Relaxed structures from a DFT study of the aqueous cleavage of the Ge-H bond of GeH(GeH3)2-H (a cluster model of germanium) by water (helped by HF); 3 further explicit waters

They can include metastable forms and fragments. Learned potentials proposed many of the starting structures.

The reactants' complex (1 F, 3 Ge, 17 H and 4 O atoms, singlet), relaxed in B3LYP-D4 in a continuum of water:
25
pbc="F F F"
Ge 0.564 2.537 0.213
Ge 1.622 0.485 0.993
Ge 0.569 -0.332 3.034
H 3.12 0.758 1.262
O -0.721 -2.698 0.211
F 0.506 -2.53 -2.246
O -1.765 0.779 -2.181
O 0.605 -0.201 -2.834
O -2.188 -0.376 0.239
H 1.089 3.743 1.022
H 0.856 2.799 -1.28
H -0.965 2.472 0.403
H 1.551 -0.601 -0.099
H 1.209 0.321 4.278
H 0.717 -1.864 3.163
H -0.937 0.004 3.044
H -1.792 0.198 0.913
H -0.036 -2.654 0.896
H -0.231 -2.673 -0.638
H -1.706 1.735 -2.028
H -0.281 0.21 -2.596
H 0.556 -1.528 -2.497
H 1.25 0.232 -2.251
H -1.648 -1.205 0.265
H -1.942 0.387 -1.285

The products' complex (1 F, 3 Ge, 17 H and 4 O atoms, singlet), relaxed in B3LYP-D4 in a continuum of water:
25
pbc="F F F"
Ge 2.067 2.008 1.522
Ge 1.048 -0.191 1.252
Ge -1.366 -0.244 1.616
H 0.015 -3.382 1.087
O -0.541 -2.083 -1.639
F 1.818 1.099 -2.054
O -0.635 2.165 -1.503
O 1.408 -0.659 -0.522
O -2.229 0.004 -2.09
H 3.489 2.024 0.929
H 1.208 3.072 0.814
H 2.139 2.34 3.025
H 1.78 -1.287 2.057
H -2.003 -1.522 1.042
H -2.027 0.989 0.973
H -1.616 -0.2 3.138
H -0.934 -2.642 -0.95
H -1.208 -1.365 -1.801
H 1.649 0.299 -1.362
H -0.614 2.256 -0.537
H 0.272 1.87 -1.738
H 0.207 -4.108 0.957
H 0.692 -1.236 -0.922
H -1.681 0.798 -1.864
H -2.938 -0.003 -1.429
